Relaxed point defects in Hf3Zr9O4 (R32)

Each is one defect in a periodic cell, named by the atoms that it adds and removes. Nearby atoms may have rearranged, and its site needn't be the most stable one. Unless it was free, the lattice is the bulk crystal's, which may come from another functional.

One interstitial He atom (HeHf3O4Zr9), relaxed in r2SCAN with the lattice free:
17
Lattice="5.6658 0.0005 0.0004 8.4982 -4.9067 0.0006 -22.6625 13.0847 -10.3978" pbc="T T T"
Hf -12.24 8.167 -10.349
Hf -15.125 9.833 -10.349
Hf -17.958 11.408 -10.349
O -14.163 11.439 -9.111
Zr -4.696 4.93 -7.795
Zr -7.537 6.494 -7.795
Zr -10.427 8.172 -7.795
O -2.832 4.896 -6.492
He 2.832 1.625 -5.154
Zr -0.813 1.625 -5.148
Zr -3.843 3.374 -5.149
Zr -6.676 4.781 -5.149
O 0.001 3.26 -3.806
Zr 6.635 -1.68 -2.504
Zr 3.737 -0.016 -2.505
Zr 0.963 1.664 -2.505
O 11.333 -3.282 -1.189
